Relaxed structures: P42/mnm GeO2(100) on Ia-3 Lu2O3(110)

6 cells of GeO2(100) on 1 of Lu2O3(110), with [001] along [1-1-1]; the film is strained by +2.8% and −5.0% in the plane and +1.3% along its normal. The learned potential PET-MAD placed the film on the substrate, for up to three pairs of terminations. DFT then relaxed up to 6 Å on each side of the interface, with the rest of the substrate held and the rest of the film rigid, and the same atoms of each slab alone.

The interface (48 Ge, 40 Lu and 156 O atoms), relaxed in r2SCAN+rVV10:
244
Lattice="8.8676 0 0 -2.9559 8.3605 0 0 0 50.4" pbc="T T F"
O 0.826 4.126 6.986
O 3.718 2.289 7.07
Lu 4.181 0.213 7.217
O 6.438 5.718 7.209
O 2.374 6.754 7.227
Lu 1.488 2.146 7.391
Lu 4.46 6.322 7.427
O 2.187 0.006 7.61
O 8.203 1.874 7.578
Lu -1.201 4.028 7.569
Lu 1.667 5.172 8.659
O 5.08 7.588 8.94
O 5.077 0.771 8.998
O 3.911 5.049 8.969
Lu -1.661 7.018 8.988
Lu 4.254 2.891 9.073
O 6.369 3.281 9.236
O -0.438 5.22 9.225
Lu 7.225 1.225 9.332
O 1.996 2.998 9.268
O -0.718 8.261 10.588
O 1.968 6.208 10.666
Lu 4.228 6.411 10.715
O -0.435 2.232 10.861
Lu -1.466 4.191 10.932
Lu 1.472 8.357 10.947
O 6.359 6.129 11.008
Lu 1.685 1.959 11.16
O 3.935 2.155 11.167
O 6.63 0.071 11.272
Lu -1.282 7.177 12.518
O 6.361 3.132 12.594
O 3.927 5.407 12.602
O -0.449 5.082 12.679
Lu 7.586 1.322 12.758
O 1.985 3.361 12.837
Lu 1.674 5.503 12.758
O 0.832 0.77 12.922
O 0.832 7.595 12.914
Lu 4.238 3.274 12.998
O 3.788 8.356 14.248
Lu 7.194 4.319 14.328
O -2.252 6.504 14.333
O 3.659 1.77 14.483
Lu 1.478 2.09 14.568
Lu 4.434 6.27 14.568
O -0.704 2.41 14.653
O 2.252 6.037 14.803
Lu 1.674 8.222 14.808
O 5.079 4.185 14.888
Lu 7.586 0.906 16.138
O 2.123 3.41 16.215
O -0.832 4.946 16.223
O 0.971 0.819 16.299
Lu 4.238 2.858 16.378
Lu -1.674 7.038 16.378
O 5.463 1.048 16.543
O 4.941 7.134 16.535
O 0.449 7.459 16.457
Lu 1.282 5.364 16.619
Lu 1.282 2.229 17.949
O 5.208 4.094 17.869
O 7.896 2.046 17.954
O 2.507 6.411 18.104
Lu 4.434 0 18.189
Lu -1.478 4.18 18.189
O 3.405 1.95 18.274
Lu 4.63 6.132 18.429
O -1.985 6.315 18.424
O 0.703 4.267 18.508
O 0.995 1.223 19.834
Lu 4.646 3.012 19.77
O 0.428 7.296 19.825
O 5.46 0.912 19.901
Lu 7.562 1.329 19.973
Lu 1.695 5.493 20.012
O 4.956 7.552 20.046
O 3.784 4.948 20.104
O 6.782 3.439 20.181
Lu -1.696 7.43 20.21
Lu 4.233 0.118 21.55
O 3.614 2.294 21.558
O 0.98 4.135 21.622
Lu 1.489 2.057 21.686
O 6.629 5.953 21.708
Lu 4.412 6.223 21.834
O 2.272 6.608 21.842
O -0.632 1.864 21.975
Lu -1.202 4.086 22.149
O 2.099 0.047 22.196
O 3.85 4.741 23.181
O 5.197 0.788 23.258
Lu 1.754 5.178 23.418
O 5.083 7.561 23.382
Lu 4.408 2.792 23.549
Lu -1.726 7.026 23.484
Lu 7.179 1.088 23.589
O 6.433 3.151 23.566
O -0.314 5.543 23.62
O 1.713 3.251 24.609
O 8.317 1.171 25.577
O 2.548 5.51 25.613
O 3.904 2.477 25.723
O -2.251 6.821 25.71
O 1.521 8.075 25.669
O -1.256 4.039 25.775
Ge 2.422 3.661 26.178
Ge 3.575 0.951 26.642
Ge 7.451 2.446 26.647
Ge 6.526 5.187 26.634
Ge 5.442 7.947 26.638
Ge 1.512 6.535 26.665
O 2.06 1.946 27.237
O 1.035 4.827 27.33
O 4.993 6.192 27.287
O 6.975 0.63 27.387
O 5.996 3.404 27.378
O 0.06 7.574 27.419
O 3.54 4.104 27.923
O -0.318 2.721 28.024
O -2.343 8.316 28.026
O 4.575 1.303 28.087
O -1.375 5.533 28.098
O 2.605 6.922 28.053
Ge 1.022 1.643 28.796
Ge 4.862 3.038 28.788
Ge 0.039 4.437 28.821
Ge 3.894 5.752 28.769
Ge 5.943 0.246 28.881
Ge -0.986 7.214 28.861
O 2.293 0.541 29.642
O 1.333 3.31 29.621
O 5.235 4.709 29.617
O 4.279 7.468 29.634
O 6.234 1.938 29.652
O 0.326 6.104 29.663
O -0.161 1.223 30.217
O 3.766 2.617 30.227
O -1.145 4.014 30.215
O 2.779 5.391 30.219
O -2.126 6.805 30.246
O 1.811 8.187 30.25
Ge 3.457 0.934 31.048
Ge 7.399 2.327 31.048
Ge 2.472 3.721 31.048
Ge 6.413 5.114 31.048
Ge 1.487 6.507 31.048
Ge 5.428 7.901 31.048
O 7.098 0.658 31.893
O 2.172 2.051 31.893
O 6.113 3.445 31.893
O 1.186 4.838 31.893
O 5.128 6.231 31.893
O 0.201 7.625 31.893
O 4.634 1.355 32.433
O -0.292 2.748 32.433
O 3.649 4.141 32.433
O -1.277 5.535 32.433
O 2.664 6.928 32.433
O -2.263 8.322 32.433
Ge 5.92 0.236 33.277
Ge 0.994 1.63 33.277
Ge 4.935 3.023 33.277
Ge 0.009 4.416 33.277
Ge 3.95 5.81 33.277
Ge -0.977 7.203 33.277
O 2.28 0.514 34.121
O 6.221 1.908 34.121
O 1.294 3.301 34.121
O 5.236 4.695 34.121
O 0.309 6.088 34.121
O 4.25 7.481 34.121
O -0.184 1.211 34.661
O 3.758 2.604 34.661
O -1.169 3.998 34.661
O 2.772 5.391 34.661
O -2.154 6.785 34.661
O 1.787 8.178 34.661
Ge 3.457 0.934 35.504
Ge 7.399 2.327 35.504
Ge 2.472 3.721 35.504
Ge 6.413 5.114 35.504
Ge 1.487 6.507 35.504
Ge 5.428 7.901 35.504
O 7.098 0.658 36.349
O 2.172 2.051 36.349
O 6.113 3.445 36.349
O 1.186 4.838 36.349
O 5.128 6.231 36.349
O 0.201 7.625 36.349
O 4.634 1.355 36.889
O -0.292 2.748 36.889
O 3.649 4.141 36.889
O -1.277 5.535 36.889
O 2.664 6.928 36.889
O -2.263 8.322 36.889
Ge 5.92 0.236 37.733
Ge 0.994 1.63 37.733
Ge 4.935 3.023 37.733
Ge 0.009 4.416 37.733
Ge 3.95 5.81 37.733
Ge -0.977 7.203 37.733
O 2.294 0.523 38.559
O 6.236 1.917 38.559
O 1.309 3.31 38.559
O 5.25 4.704 38.559
O 0.324 6.097 38.559
O 4.265 7.49 38.559
O -0.17 1.219 39.138
O 3.771 2.613 39.138
O -1.155 4.006 39.138
O 2.786 5.4 39.138
O -2.141 6.793 39.138
O 1.8 8.186 39.138
Ge 3.455 0.933 39.958
Ge 7.396 2.326 39.958
Ge 2.47 3.719 39.958
Ge 6.411 5.113 39.958
Ge 1.485 6.506 39.958
Ge 5.426 7.9 39.958
O 7.026 0.628 40.749
O 2.1 2.022 40.749
O 6.041 3.415 40.749
O 1.115 4.808 40.749
O 5.056 6.202 40.749
O 0.129 7.595 40.749
O 4.498 1.303 41.433
O -0.429 2.696 41.433
O 3.513 4.09 41.433
O -1.414 5.483 41.433
O 2.527 6.876 41.433
O -2.399 8.27 41.433
Ge 6.001 0.265 42.203
Ge 1.074 1.658 42.203
Ge 5.016 3.051 42.203
Ge 0.089 4.445 42.203
Ge 4.03 5.838 42.203
Ge -0.896 7.232 42.203
O 2.069 0.442 43.157
O 6.01 1.836 43.157
O 1.084 3.229 43.157
O 5.025 4.622 43.157
O 0.098 6.016 43.157
O 4.04 7.409 43.157

The strained slab of P42/mnm GeO2(100) alone (48 Ge and 96 O atoms), relaxed in r2SCAN+rVV10:
144
Lattice="8.8676 0 0 -2.9559 8.3605 0 0 0 30.72" pbc="T T F"
O -0.361 1.073 6.611
O 3.581 2.466 6.612
O -1.346 3.859 6.612
O 2.596 5.253 6.611
O -2.331 6.647 6.612
O 1.611 8.04 6.612
Ge 3.564 0.893 7.555
Ge 7.505 2.286 7.554
Ge 2.579 3.68 7.554
Ge 6.519 5.073 7.554
Ge 1.592 6.466 7.553
Ge 5.533 7.86 7.554
O 6.984 0.536 8.322
O 2.059 1.93 8.322
O 6 3.323 8.322
O 1.074 4.716 8.323
O 5.014 6.109 8.322
O 0.088 7.503 8.323
O 4.589 1.256 9.003
O -0.338 2.649 9.003
O 3.603 4.043 9.004
O -1.324 5.436 9.004
O 2.617 6.828 9.002
O -2.31 8.222 9.003
Ge 5.94 0.165 9.793
Ge 1.014 1.559 9.793
Ge 4.955 2.953 9.793
Ge 0.028 4.347 9.793
Ge 3.969 5.74 9.793
Ge -0.957 7.133 9.793
O 2.318 0.453 10.614
O 6.259 1.845 10.614
O 1.332 3.24 10.614
O 5.273 4.634 10.614
O 0.347 6.027 10.614
O 4.289 7.42 10.615
O -0.148 1.149 11.194
O 3.794 2.542 11.193
O -1.133 3.936 11.194
O 2.808 5.329 11.193
O -2.119 6.723 11.193
O 1.822 8.116 11.193
Ge 3.478 0.862 12.018
Ge 7.419 2.256 12.018
Ge 2.493 3.649 12.018
Ge 6.434 5.043 12.018
Ge 1.507 6.436 12.018
Ge 5.448 7.829 12.018
O 7.119 0.586 12.863
O 2.192 1.98 12.863
O 6.133 3.373 12.863
O 1.207 4.766 12.863
O 5.148 6.16 12.863
O 0.222 7.553 12.863
O 4.655 1.283 13.403
O -0.271 2.676 13.403
O 3.67 4.07 13.403
O -1.257 5.463 13.403
O 2.684 6.857 13.403
O -2.242 8.25 13.403
Ge 5.941 0.165 14.247
Ge 1.014 1.558 14.247
Ge 4.956 2.951 14.247
Ge 0.029 4.345 14.247
Ge 3.97 5.738 14.247
Ge -0.956 7.132 14.247
O 2.3 0.443 15.091
O 6.241 1.836 15.091
O 1.315 3.23 15.091
O 5.256 4.623 15.091
O 0.33 6.017 15.091
O 4.271 7.41 15.091
O -0.163 1.14 15.631
O 3.778 2.533 15.631
O -1.148 3.926 15.631
O 2.793 5.32 15.631
O -2.134 6.713 15.631
O 1.807 8.107 15.631
Ge 3.478 0.862 16.474
Ge 7.419 2.256 16.474
Ge 2.493 3.649 16.474
Ge 6.434 5.043 16.474
Ge 1.507 6.436 16.474
Ge 5.448 7.829 16.474
O 7.119 0.586 17.32
O 2.192 1.98 17.32
O 6.133 3.373 17.32
O 1.207 4.766 17.32
O 5.148 6.16 17.32
O 0.222 7.553 17.32
O 4.655 1.283 17.859
O -0.271 2.676 17.859
O 3.67 4.07 17.859
O -1.257 5.463 17.859
O 2.684 6.857 17.859
O -2.242 8.25 17.859
Ge 5.941 0.165 18.703
Ge 1.014 1.558 18.703
Ge 4.956 2.951 18.703
Ge 0.029 4.345 18.703
Ge 3.97 5.738 18.703
Ge -0.956 7.132 18.703
O 2.315 0.452 19.529
O 6.256 1.845 19.529
O 1.33 3.239 19.529
O 5.271 4.632 19.529
O 0.344 6.026 19.529
O 4.285 7.419 19.529
O -0.15 1.148 20.108
O 3.791 2.541 20.108
O -1.135 3.935 20.108
O 2.806 5.328 20.108
O -2.12 6.721 20.108
O 1.821 8.115 20.108
Ge 3.476 0.861 20.928
Ge 7.417 2.255 20.928
Ge 2.49 3.648 20.928
Ge 6.432 5.041 20.928
Ge 1.505 6.435 20.928
Ge 5.446 7.828 20.928
O 7.047 0.556 21.719
O 2.12 1.95 21.719
O 6.062 3.343 21.719
O 1.135 4.737 21.719
O 5.076 6.13 21.719
O 0.15 7.524 21.719
O 4.519 1.231 22.404
O -0.408 2.624 22.404
O 3.533 4.018 22.404
O -1.393 5.411 22.404
O 2.548 6.805 22.404
O -2.379 8.198 22.404
Ge 6.021 0.193 23.173
Ge 1.095 1.586 23.173
Ge 5.036 2.98 23.173
Ge 0.11 4.373 23.173
Ge 4.051 5.767 23.173
Ge -0.876 7.16 23.173
O 2.089 0.371 24.127
O 6.031 1.764 24.127
O 1.104 3.158 24.127
O 5.045 4.551 24.127
O 0.119 5.944 24.127
O 4.06 7.338 24.127
